Relaxed structures from a DFT study of the 180° domain wall on (010) in polar orthorhombic (Pca21) Zr0.875Ce0.125O2

They can include metastable forms and reference structures, such as a clean host or a free molecule. Learned potentials proposed many of the starting structures, and made any amorphous part.

The alloy with the wall at one place (7 Ce, 112 O and 49 Zr atoms), relaxed in r2SCAN+rVV10:
168
Lattice="5.1395 5.305 0.0028 -5.1395 5.305 -0.0032 0.0214 -0.0011 35.7248" pbc="T T T"
O -1.284 1.375 0.218
O -3.864 6.57 0.205
O 1.297 6.565 0.235
O -1.27 6.706 0.293
Zr -2.525 5.114 1.141
Zr -0.005 2.841 1.164
Zr 2.6 5.131 1.161
Zr 0.072 8.143 1.158
O 1.854 3.359 2.047
O -3.163 3.309 2.124
O -0.646 4.608 2.169
O -0.709 9.821 2.244
O -0.598 1.933 2.896
O -3.239 5.935 2.859
O 2.029 5.927 2.949
O -0.421 7.213 2.909
Ce -2.419 7.827 3.816
Zr 0.078 0.176 3.906
Zr 0.116 5.438 3.908
Zr 2.652 7.781 3.888
O -1.191 3.862 4.842
O -3.748 4.058 4.856
O 1.363 4.112 4.975
O -1.133 9.249 4.97
O -1.19 1.256 5.274
O -1.151 6.499 5.284
O -3.788 6.674 5.32
O 1.401 6.738 5.287
Zr -2.507 5.137 6.245
Zr 0.093 2.812 6.259
Zr 2.708 5.157 6.278
Zr 0.141 8.141 6.284
O -0.724 4.546 7.2
O -3.218 3.393 7.303
O -0.597 9.936 7.304
O 1.876 3.458 7.37
O -0.656 7.303 7.94
O -0.552 1.99 8.012
O -3.137 6.036 7.987
O 2.099 6.11 7.955
Ce 0.178 5.418 8.93
Zr 0.154 0.171 8.996
Zr -2.402 2.517 8.998
Zr -2.447 7.803 9.02
O -3.697 4.095 10.005
O -1.11 9.194 10
O -1.163 3.822 10.078
O 1.492 4.042 10.055
O -1.116 1.197 10.367
O -1.163 6.59 10.443
O -3.713 6.729 10.367
O 1.491 6.761 10.395
Zr 0.135 2.786 11.398
Zr -2.407 5.128 11.381
Zr 2.755 5.149 11.4
Zr 0.17 8.124 11.358
O -3.151 3.357 12.395
O 1.909 3.4 12.358
O -0.612 4.564 12.435
O -0.648 9.797 12.488
O -3.203 5.974 13.046
O -0.564 1.897 13.064
O 2.072 5.973 13.129
O -0.418 7.165 13.069
Zr -2.389 2.517 14.086
Zr 0.211 5.432 14.113
Zr -4.941 5.457 14.127
Ce -2.331 7.832 14.073
O -1.101 3.876 15.132
O -3.626 4.084 15.118
O 1.424 4.074 15.171
O -0.982 9.218 15.205
O -1.046 1.299 15.429
O 1.471 6.792 15.432
O -1.041 6.483 15.544
O -3.682 6.651 15.589
Zr 0.172 2.819 16.502
Zr -2.383 5.125 16.517
Zr 0.251 8.095 16.541
Ce 2.826 5.22 16.621
O -3.017 3.277 17.48
O -0.512 4.575 17.54
O 1.998 3.291 17.564
O -0.35 9.84 17.586
O -0.625 1.85 18.184
O -3.065 5.956 18.298
O -0.559 7.245 18.252
O 1.937 6.023 18.397
Zr -2.434 7.762 19.25
Zr 0.176 0.182 19.29
Zr 0.087 5.492 19.255
Zr 2.705 7.788 19.281
O -3.737 3.911 20.165
O 1.385 3.923 20.219
O -1.179 4.029 20.209
O -1.184 9.342 20.206
O -1.153 1.281 20.648
O -3.72 6.705 20.632
O -1.16 6.581 20.652
O 1.403 6.71 20.694
Zr 0.1 2.855 21.583
Zr -2.44 5.121 21.59
Zr 2.634 5.133 21.561
Zr 0.094 8.138 21.574
O -4.303 4.615 22.456
O -1.783 3.368 22.596
O 0.735 4.656 22.56
O -1.741 8.747 22.651
O 0.796 2.028 23.293
O -1.847 6.025 23.328
O 3.154 6.061 23.311
O 0.676 7.336 23.36
Ce -0.002 0.126 24.263
Zr 0.04 5.499 24.296
Zr -2.519 7.797 24.336
Zr 2.588 7.821 24.316
O 1.304 3.918 25.291
O -1.246 4.1 25.291
O 1.35 9.142 25.35
O 3.826 4.013 25.412
O -1.299 1.455 25.725
O 1.298 6.539 25.692
O -3.78 6.61 25.732
O -1.239 6.729 25.702
Zr 0.02 2.853 26.668
Zr 2.536 5.15 26.688
Zr -2.497 5.152 26.688
Zr 0.041 8.099 26.709
O -4.31 4.58 27.611
O -1.798 3.4 27.723
O 0.735 4.629 27.689
O -1.71 8.803 27.839
O 0.781 2.011 28.343
O -1.842 6.055 28.399
O 3.144 6.109 28.387
O 0.699 7.287 28.439
Ce -0.089 0.11 29.337
Zr 0.003 5.48 29.428
Zr -2.573 7.824 29.421
Zr 2.558 7.835 29.444
O 1.269 3.922 30.415
O -1.266 4.04 30.385
O 3.776 4.042 30.549
O 1.252 9.103 30.499
O -1.264 6.765 30.747
O 1.251 1.353 30.791
O 1.254 6.511 30.831
O -1.356 1.441 30.858
Zr 0.007 2.829 31.789
Zr 2.525 5.138 31.853
Ce -2.624 5.197 31.903
Zr -0.043 8.079 31.85
O 3.194 3.28 32.841
O 0.654 4.603 32.812
O -1.822 3.292 32.866
O 0.54 9.848 32.854
O 0.763 1.878 33.502
O 3.251 5.962 33.6
O 0.74 7.241 33.571
O -1.787 6.008 33.708
Zr 0.014 0.187 34.566
Zr 0.068 5.487 34.574
Zr -2.537 7.792 34.6
Zr 2.614 7.758 34.56
O -1.237 3.911 35.512
O -3.808 4.035 35.497
O 1.324 4.035 35.472
O -1.234 9.235 35.532

The alloy with the wall at one place (7 Ce, 112 O and 49 Zr atoms), relaxed in r2SCAN+rVV10:
168
Lattice="5.1395 5.305 -0.0041 -5.1395 5.305 0.0023 -0.0217 -0.0058 35.721" pbc="T T T"
O 1.231 6.598 0.213
O -1.332 6.697 0.23
O -1.329 1.408 0.271
O -3.896 6.563 0.262
Zr 2.53 5.129 1.147
Zr -0.005 2.85 1.167
Zr -2.56 5.12 1.172
Zr -0.027 8.137 1.158
O 4.385 4.611 2.046
O -0.657 4.656 2.135
O -3.327 3.443 2.248
O 1.874 3.365 2.17
O -0.696 2.041 2.895
O 1.93 6.026 2.896
O -3.07 6.058 2.905
O -0.607 7.324 2.933
Ce 0.082 0.128 3.848
Zr 0.041 5.496 3.878
Zr -2.512 7.823 3.903
Zr 2.605 7.794 3.915
O -1.221 3.915 4.873
O 1.326 4.095 4.875
O -1.271 9.144 4.935
O -3.743 4.015 4.99
O 1.377 1.46 5.317
O -1.213 6.538 5.271
O 3.859 6.609 5.327
O 1.325 6.72 5.278
Zr 0.044 2.847 6.258
Zr -2.455 5.144 6.282
Zr 2.579 5.151 6.259
Zr 0.06 8.101 6.284
O 4.38 4.572 7.194
O 1.853 3.416 7.316
O -0.637 4.633 7.267
O -3.303 3.462 7.405
O -0.699 2.002 7.955
O -3.061 6.101 7.966
O 1.933 6.05 7.991
O -0.596 7.297 8.002
Ce -5.004 5.42 8.937
Zr 0.119 5.468 8.997
Zr 2.643 7.789 9.049
Zr -2.462 7.858 8.984
O -1.133 3.875 9.986
O 1.396 4.111 10.033
O -3.741 3.959 10.071
O -1.226 9.151 10.097
O 1.404 1.515 10.347
O -1.122 6.575 10.32
O 1.386 6.691 10.43
O -1.216 1.281 10.476
Zr 0.114 2.798 11.397
Zr 2.663 5.131 11.424
Zr 0.086 8.1 11.411
Ce -2.404 5.196 11.498
O 2.006 3.296 12.403
O -0.458 4.539 12.431
O -0.572 9.907 12.397
O 1.908 8.587 12.474
O -0.716 7.157 13.073
O -0.634 1.952 13.162
O 1.961 5.964 13.175
O -3.261 6.005 13.295
Zr 0.013 0.182 14.143
Zr 2.624 7.754 14.146
Zr 0.07 5.486 14.162
Zr -2.536 7.794 14.178
O 1.295 3.929 15.111
O -1.267 4.038 15.085
O 3.875 4.027 15.051
O 1.302 9.214 15.102
O -1.235 6.573 15.515
O 3.887 6.555 15.542
O 1.323 6.673 15.526
O 1.316 1.404 15.605
Zr -0.029 2.837 16.47
Zr -2.573 5.115 16.451
Zr 2.58 5.123 16.465
Zr 0.043 8.139 16.471
O -1.936 3.304 17.433
O -1.812 8.665 17.36
O 0.742 4.526 17.534
O -4.445 4.6 17.489
O 0.471 1.909 18.216
O -1.869 5.926 18.178
O 3.16 5.934 18.24
O 0.627 7.24 18.213
Ce -2.665 7.82 19.138
Zr -0.081 0.143 19.195
Zr -0.036 5.462 19.234
Zr 2.515 7.774 19.186
O 1.176 3.926 20.243
O -1.362 4.04 20.188
O 1.227 9.167 20.191
O 3.827 4.118 20.258
O -1.365 1.44 20.584
O -3.966 6.504 20.609
O 1.242 6.536 20.571
O -1.309 6.645 20.654
Zr -2.659 5.118 21.549
Zr -0.087 2.801 21.587
Zr 2.54 5.159 21.589
Zr -0.065 8.131 21.575
O 3.254 3.369 22.603
O 0.769 4.54 22.552
O 0.649 9.906 22.578
O -1.823 3.463 22.681
O 0.726 7.279 23.232
O 0.571 1.985 23.331
O 3.221 6.05 23.278
O -2.106 6.079 23.27
Ce -0.17 5.415 24.238
Zr -0.085 0.152 24.296
Zr -2.699 7.827 24.303
Zr 2.488 7.776 24.326
O 3.74 4.099 25.266
O 1.163 9.176 25.281
O 1.188 3.816 25.409
O -1.456 4.006 25.404
O -3.985 6.496 25.693
O 1.206 6.567 25.727
O 3.747 6.698 25.687
O -1.441 6.759 25.686
Zr -0.14 2.775 26.704
Zr -2.734 5.112 26.702
Zr 2.462 5.133 26.687
Zr -0.088 8.108 26.662
O 3.268 3.387 27.622
O -1.961 3.324 27.73
O 0.645 9.846 27.729
O 0.686 4.48 27.806
O 0.493 1.819 28.37
O -1.921 5.95 28.358
O 3.117 5.955 28.426
O 0.562 7.209 28.377
Ce 2.39 2.523 29.376
Zr -0.162 5.441 29.422
Zr 4.97 5.419 29.431
Zr 2.405 7.798 29.395
O -1.476 4.067 30.433
O 1.136 9.172 30.442
O 1.026 3.89 30.512
O 3.756 4.059 30.473
O -1.431 1.468 30.737
O 1.079 6.585 30.738
O 1.079 1.166 30.854
O -1.426 6.64 30.902
Zr -0.208 2.771 31.846
Zr -2.718 5.111 31.824
Zr -0.139 8.108 31.812
Ce 2.35 5.203 31.928
O -2.074 3.27 32.799
O 0.385 4.519 32.883
O -1.978 8.567 32.857
O 0.548 9.861 32.852
O 0.67 7.138 33.482
O 0.589 1.925 33.571
O -2.033 5.939 33.613
O 3.238 6.009 33.689
Zr -0.057 0.161 34.582
Zr -0.133 5.483 34.576
Zr -2.677 7.746 34.56
Zr 2.481 7.776 34.582
O -1.335 3.916 35.522
O -3.89 4.008 35.536
O 1.233 4.041 35.496
O -1.333 9.206 35.479

The alloy with the wall at one place (7 Ce, 112 O and 49 Zr atoms), relaxed in r2SCAN+rVV10:
168
Lattice="5.1395 5.305 0 -5.1395 5.305 0 -0.0441 -0.0117 35.721" pbc="T T T"
O 1.209 6.597 0.212
O -1.354 6.695 0.228
O -1.352 1.407 0.269
O -3.918 6.561 0.257
Zr 2.506 5.128 1.145
Zr -0.029 2.848 1.165
Zr -2.585 5.119 1.17
Zr -0.051 8.136 1.156
O 4.362 4.612 2.047
O -0.681 4.655 2.129
O 1.851 3.359 2.163
O 1.789 8.743 2.241
O -0.723 2.041 2.894
O -3.098 6.05 2.906
O 1.901 6.022 2.9
O -0.636 7.324 2.931
Ce 0.047 0.125 3.849
Zr 0.004 5.497 3.874
Zr -2.547 7.818 3.898
Zr 2.571 7.789 3.916
O -1.261 3.919 4.863
O 1.287 4.088 4.859
O -1.309 9.142 4.92
O -3.781 4.004 4.986
O 1.34 1.448 5.317
O -1.251 6.542 5.273
O 3.82 6.615 5.328
O 1.286 6.713 5.278
Zr 0.01 2.851 6.247
Zr 2.536 5.148 6.25
Zr -2.49 5.137 6.277
Zr 0.022 8.097 6.279
O -0.646 4.647 7.237
O 4.37 4.594 7.158
O 1.851 3.392 7.275
O -3.332 3.458 7.401
O -0.727 2.018 7.957
O 1.9 6.025 8
O -3.079 6.084 7.979
O -0.622 7.316 8.024
Ce 0.079 0.114 8.909
Zr 0.025 5.477 9.01
Zr 2.588 7.758 9.047
Zr -2.524 7.862 8.981
O -1.245 3.999 9.942
O 1.298 3.985 9.98
O 3.831 3.994 10.046
O 1.298 9.109 10.092
O 1.314 1.505 10.319
O -1.22 6.613 10.353
O 1.311 6.627 10.424
O -1.278 1.305 10.469
Zr 0.03 2.853 11.353
Zr 2.59 5.129 11.393
Zr -0.019 8.061 11.407
Ce -2.608 5.195 11.476
O 0.701 4.594 12.397
O -1.921 8.591 12.379
O 0.556 9.836 12.425
O -1.782 3.304 12.46
O 0.792 1.86 13.043
O 0.742 7.234 13.131
O -1.765 6.024 13.238
O 3.25 5.967 13.155
Zr -0.013 0.177 14.127
Zr 0.053 5.466 14.14
Zr -2.548 7.797 14.145
Zr 2.58 7.76 14.113
O 1.295 3.882 15.116
O -1.257 4.071 15.125
O 3.87 4.062 15.074
O 1.31 9.193 15.085
O -1.276 1.408 15.493
O -3.846 6.547 15.496
O 1.305 6.523 15.514
O -1.257 6.728 15.533
Zr -0.023 2.828 16.464
Zr -2.559 5.124 16.459
Zr 2.589 5.13 16.474
Zr 0.055 8.121 16.462
O -1.739 8.705 17.409
O -1.868 3.327 17.469
O -4.381 4.575 17.501
O 0.811 4.498 17.564
O 0.559 1.865 18.156
O -1.812 5.946 18.157
O 3.227 5.968 18.212
O 0.686 7.219 18.188
Ce -2.644 7.831 19.135
Zr -0.055 0.133 19.181
Zr -0.014 5.458 19.231
Zr 2.533 7.785 19.19
O -1.349 4.054 20.196
O 1.239 9.162 20.2
O 1.187 3.918 20.254
O 3.842 4.132 20.262
O -1.348 1.451 20.572
O -3.955 6.5 20.593
O 1.258 6.53 20.564
O -1.294 6.655 20.649
Zr -0.077 2.803 21.591
Zr -2.647 5.125 21.55
Zr 2.553 5.165 21.591
Zr -0.055 8.134 21.579
O 0.79 4.538 22.564
O -4.473 4.604 22.587
O -1.867 8.681 22.608
O -1.806 3.472 22.688
O 0.742 7.277 23.227
O 0.587 1.983 23.328
O -2.091 6.088 23.264
O 3.239 6.06 23.276
Ce -0.165 5.415 24.237
Zr -0.079 0.153 24.297
Zr -2.692 7.833 24.301
Zr 2.494 7.78 24.331
O 3.742 4.104 25.267
O 1.165 9.176 25.287
O 1.19 3.816 25.411
O -1.453 4.01 25.406
O -1.39 1.396 25.69
O -3.982 6.498 25.69
O 1.209 6.568 25.725
O -1.439 6.762 25.684
Zr -0.14 2.777 26.705
Zr -2.734 5.114 26.703
Zr 2.462 5.135 26.687
Zr -0.088 8.109 26.663
O -1.871 8.694 27.623
O -1.961 3.325 27.731
O 0.645 9.846 27.735
O 0.686 4.48 27.808
O 0.49 1.818 28.37
O -1.924 5.953 28.357
O 3.114 5.957 28.43
O 0.56 7.207 28.376
Ce 2.383 2.525 29.375
Zr -0.169 5.441 29.422
Zr 4.963 5.419 29.436
Zr 2.398 7.799 29.398
O -1.487 4.068 30.432
O 1.126 9.172 30.445
O 1.015 3.889 30.511
O 3.746 4.06 30.472
O -1.441 1.468 30.736
O 1.069 6.585 30.737
O 1.07 1.167 30.854
O -1.436 6.639 30.901
Zr -0.221 2.772 31.845
Zr -2.73 5.111 31.822
Zr -0.152 8.108 31.811
Ce 2.337 5.202 31.927
O -2.091 3.268 32.796
O 0.368 4.521 32.88
O -1.995 8.565 32.852
O 0.53 9.863 32.854
O 0.65 7.138 33.482
O 0.569 1.925 33.571
O -2.052 5.938 33.612
O 3.217 6.007 33.693
Zr -0.078 0.16 34.581
Zr -0.154 5.482 34.575
Zr -2.697 7.746 34.556
Zr 2.459 7.776 34.584
O -1.38 3.909 35.519
O 1.188 4.034 35.493
O -1.378 9.199 35.474
O 1.204 9.306 35.532

The alloy with the wall at one place (7 Ce, 112 O and 49 Zr atoms), relaxed in r2SCAN+rVV10:
168
Lattice="5.1395 5.305 0 -5.1395 5.305 0 -0.0441 -0.0117 35.721" pbc="T T T"
O 1.276 6.599 0.208
O -1.287 6.695 0.224
O -1.285 1.407 0.265
O -3.851 6.563 0.254
Zr 2.572 5.13 1.143
Zr 0.037 2.849 1.163
Zr -2.519 5.12 1.168
Zr 0.015 8.136 1.154
O 4.425 4.611 2.046
O -0.619 4.655 2.13
O -3.288 3.443 2.243
O 1.912 3.365 2.165
O -0.661 2.042 2.89
O 1.966 6.025 2.895
O -3.035 6.056 2.9
O -0.572 7.325 2.928
Ce 0.114 0.128 3.844
Zr 0.073 5.496 3.873
Zr -2.48 7.822 3.897
Zr 2.637 7.793 3.915
O -1.191 3.914 4.869
O 1.355 4.095 4.87
O -1.241 9.143 4.928
O -3.713 4.015 4.987
O -1.252 1.302 5.324
O 1.405 1.46 5.311
O -1.185 6.536 5.265
O 1.353 6.721 5.272
Zr 0.07 2.845 6.255
Zr -2.429 5.145 6.278
Zr 2.605 5.152 6.254
Zr 0.087 8.1 6.28
O 4.4 4.569 7.197
O 1.874 3.418 7.311
O -0.618 4.63 7.265
O -3.286 3.467 7.408
O -0.681 1.999 7.946
O -3.043 6.103 7.957
O 1.95 6.052 7.985
O -0.578 7.296 7.992
Ce -4.98 5.415 8.928
Zr 0.142 5.466 8.99
Zr 2.663 7.789 9.05
Zr -2.441 7.859 8.976
O -1.113 3.865 9.989
O 1.414 4.115 10.029
O -3.723 3.961 10.082
O -1.206 9.144 10.098
O 1.423 1.52 10.335
O -1.102 6.566 10.306
O 1.403 6.701 10.421
O -1.197 1.265 10.463
Zr 0.124 2.783 11.399
Zr 2.67 5.132 11.422
Zr 0.091 8.091 11.415
Ce -2.387 5.201 11.494
O 1.979 3.312 12.41
O -0.626 9.867 12.444
O -0.489 4.503 12.461
O 1.858 8.618 12.523
O -0.758 7.125 13.046
O -0.672 1.916 13.128
O 1.922 5.985 13.141
O -3.311 6.041 13.229
Zr 0.035 0.157 14.149
Zr 2.651 7.753 14.137
Zr 0.089 5.472 14.161
Zr -2.528 7.795 14.161
O -1.229 3.884 15.104
O 1.345 4.061 15.092
O -1.219 9.177 15.136
O -3.804 4.069 15.154
O 1.337 1.416 15.55
O -1.214 6.546 15.52
O 3.917 6.515 15.536
O 1.355 6.7 15.513
Zr 0.026 2.815 16.482
Zr -2.499 5.115 16.484
Zr 2.63 5.123 16.494
Zr 0.099 8.128 16.483
O 1.862 3.352 17.386
O -3.169 3.302 17.466
O -0.641 4.59 17.494
O -0.712 9.808 17.569
O -0.617 1.934 18.224
O -3.249 5.914 18.198
O -0.469 7.185 18.212
O 2.001 5.931 18.257
Zr 0.045 0.199 19.229
Zr 0.085 5.428 19.239
Ce -2.44 7.828 19.155
Zr 2.613 7.766 19.218
O -1.265 4.002 20.186
O 1.299 3.95 20.203
O 1.322 9.211 20.18
O 3.951 4.113 20.278
O -1.238 1.31 20.61
O 1.356 6.69 20.605
O -1.176 6.522 20.654
O -3.831 6.638 20.659
Zr -2.569 5.111 21.548
Zr 0.025 2.806 21.571
Zr 2.632 5.149 21.592
Zr 0.049 8.149 21.585
O 0.808 4.568 22.505
O -4.432 4.616 22.571
O -1.84 8.65 22.578
O -1.779 3.437 22.656
O 3.26 6.025 23.309
O -2.051 6.061 23.285
O 0.767 7.3 23.272
O 0.616 2.007 23.355
Ce -0.09 5.416 24.238
Zr -0.012 0.161 24.304
Zr -2.624 7.819 24.304
Zr 2.564 7.775 24.331
O 3.82 4.089 25.257
O 1.242 9.186 25.282
O 1.268 3.823 25.401
O -1.376 4.001 25.395
O -1.315 1.387 25.696
O -3.907 6.504 25.696
O 1.282 6.57 25.735
O -1.364 6.75 25.689
Zr -0.064 2.779 26.701
Zr -2.657 5.109 26.698
Zr 2.539 5.131 26.683
Zr -0.013 8.11 26.658
O -1.801 8.69 27.616
O -1.892 3.323 27.723
O -4.425 4.542 27.729
O 0.755 4.481 27.801
O 0.556 1.821 28.371
O -1.857 5.949 28.359
O 3.18 5.953 28.43
O 0.626 7.21 28.377
Zr -0.105 0.113 29.433
Zr -0.097 5.442 29.419
Ce -2.684 7.828 29.373
Zr 2.47 7.798 29.395
O -1.415 4.066 30.428
O 1.198 9.172 30.442
O 1.087 3.89 30.506
O 3.818 4.058 30.468
O -1.369 1.467 30.733
O 1.142 6.586 30.735
O -3.998 6.472 30.851
O -1.363 6.638 30.899
Zr -0.149 2.773 31.841
Zr -2.659 5.11 31.819
Zr -0.08 8.108 31.808
Ce 2.409 5.201 31.923
O -2.021 3.268 32.793
O -1.925 8.565 32.848
O 0.438 4.522 32.876
O 0.6 9.863 32.851
O 0.719 7.139 33.479
O 0.638 1.925 33.567
O -1.983 5.938 33.608
O 3.286 6.007 33.69
Zr -0.009 0.16 34.578
Zr -0.085 5.482 34.571
Zr -2.629 7.746 34.552
Zr 2.528 7.776 34.581
O -1.313 3.91 35.516
O -3.868 4.001 35.531
O 1.255 4.034 35.491
O -1.311 9.199 35.472

The alloy with the wall at one place (7 Ce, 112 O and 49 Zr atoms), relaxed in r2SCAN+rVV10:
168
Lattice="5.1395 5.305 0 -5.1395 5.305 0 -0.0441 -0.0117 35.721" pbc="T T T"
O 1.298 6.598 0.21
O -1.265 6.694 0.226
O -1.263 1.407 0.267
O -3.829 6.563 0.256
Zr 2.592 5.129 1.144
Zr 0.057 2.849 1.165
Zr -2.499 5.12 1.169
Zr 0.035 8.135 1.155
O 4.445 4.612 2.044
O -0.599 4.655 2.13
O -3.268 3.44 2.241
O 1.932 3.363 2.164
O -0.644 2.043 2.892
O 1.983 6.022 2.897
O -3.019 6.053 2.902
O -0.556 7.326 2.93
Ce -5.015 5.433 3.845
Zr 0.084 5.495 3.875
Zr -2.468 7.82 3.898
Zr 2.649 7.792 3.915
O -1.183 3.914 4.868
O 1.363 4.093 4.869
O -1.233 9.143 4.926
O -3.705 4.012 4.986
O -1.243 1.301 5.325
O -1.177 6.535 5.266
O 1.362 6.72 5.272
O -3.726 6.764 5.311
Zr 0.075 2.844 6.255
Zr -2.424 5.144 6.278
Zr 2.61 5.151 6.254
Zr 0.093 8.098 6.28
O 4.404 4.566 7.195
O 1.877 3.417 7.31
O -0.615 4.627 7.265
O -3.284 3.466 7.407
O -0.681 1.999 7.946
O -3.043 6.101 7.957
O 1.95 6.05 7.985
O -0.578 7.296 7.992
Ce -4.983 5.414 8.929
Zr 0.138 5.465 8.99
Zr 2.66 7.788 9.05
Zr -2.444 7.857 8.976
O -1.119 3.863 9.989
O 1.408 4.114 10.028
O -3.729 3.96 10.083
O -1.212 9.142 10.099
O 1.417 1.519 10.334
O -1.109 6.564 10.305
O 1.397 6.7 10.419
O -1.204 1.262 10.461
Zr 0.114 2.78 11.398
Zr 2.661 5.131 11.422
Zr 0.082 8.088 11.416
Ce -2.395 5.202 11.496
O 1.962 3.314 12.411
O -0.646 9.859 12.449
O -0.506 4.496 12.465
O 1.841 8.621 12.526
O -0.777 7.12 13.041
O -0.693 1.912 13.124
O 1.901 5.984 13.137
O -3.332 6.043 13.223
Zr 0.018 0.154 14.148
Zr 2.635 7.75 14.135
Zr 0.074 5.466 14.162
Zr -2.545 7.795 14.16
O -1.248 3.875 15.11
O 1.33 4.064 15.102
O -1.238 9.169 15.148
O -3.822 4.073 15.159
O 1.319 1.428 15.544
O -1.234 6.534 15.511
O 3.896 6.503 15.531
O 1.336 6.705 15.51
Zr -0.004 2.805 16.49
Zr -2.524 5.118 16.485
Zr 2.604 5.125 16.505
Zr 0.076 8.12 16.486
O 1.787 3.386 17.43
O -3.223 3.316 17.489
O -0.702 4.572 17.514
O -0.773 9.783 17.602
O -0.665 1.904 18.205
O -3.309 5.942 18.169
O -0.517 7.161 18.184
O 1.956 5.944 18.25
Zr 0.034 0.164 19.238
Zr 0.072 5.419 19.232
Ce -2.459 7.821 19.154
Zr 2.614 7.777 19.22
O -1.228 3.849 20.177
O -3.789 4.056 20.186
O 1.322 4.105 20.312
O -1.176 9.236 20.308
O -1.23 1.248 20.608
O -1.191 6.49 20.607
O 1.358 6.728 20.613
O -3.83 6.666 20.663
Zr 0.052 2.804 21.595
Zr -2.553 5.128 21.577
Zr 2.666 5.147 21.611
Zr 0.103 8.135 21.618
O -0.74 4.567 22.504
O -3.223 3.362 22.601
O -0.601 9.956 22.595
O 1.847 3.442 22.696
O -3.185 6.004 23.344
O 2.061 6.084 23.306
O -0.698 7.32 23.285
O -0.593 2.011 23.377
Zr 0.041 0.177 24.334
Ce 0.099 5.408 24.261
Zr 2.642 7.809 24.344
Zr -2.535 7.757 24.36
O -3.837 3.926 25.279
O 3.881 4.043 25.253
O 1.35 3.845 25.419
O -1.292 3.975 25.366
O -1.236 1.252 25.73
O -3.824 6.648 25.742
O 1.38 6.702 25.737
O -1.266 6.6 25.76
Zr -0.01 2.787 26.709
Zr -2.574 5.11 26.684
Zr 2.609 5.119 26.698
Zr 0.038 8.131 26.663
O -1.785 8.673 27.605
O -1.89 3.31 27.692
O -4.415 4.579 27.706
O 0.755 4.508 27.777
O 0.544 1.858 28.415
O -1.866 5.925 28.407
O 0.634 7.227 28.393
O 3.187 5.939 28.462
Zr -0.067 0.117 29.438
Zr -0.067 5.449 29.426
Ce -2.65 7.818 29.387
Zr 2.506 7.797 29.399
O -1.378 4.056 30.425
O 1.234 9.18 30.437
O 1.123 3.898 30.501
O 3.855 4.053 30.467
O -1.336 1.463 30.745
O 1.178 6.595 30.739
O -3.961 6.476 30.864
O -1.325 6.631 30.912
Zr -0.116 2.774 31.841
Zr -2.624 5.106 31.822
Zr -0.045 8.113 31.811
Ce 2.442 5.201 31.923
O -1.994 3.266 32.793
O -1.9 8.563 32.847
O 0.463 4.526 32.873
O 0.628 9.865 32.851
O 0.741 7.142 33.484
O 0.658 1.927 33.572
O -1.962 5.936 33.613
O 3.306 6.004 33.696
Zr 0.013 0.16 34.58
Zr -0.062 5.481 34.572
Zr -2.606 7.746 34.554
Zr 2.551 7.776 34.583
O -1.291 3.91 35.517
O -3.846 4.001 35.531
O 1.277 4.034 35.491
O -1.289 9.198 35.472
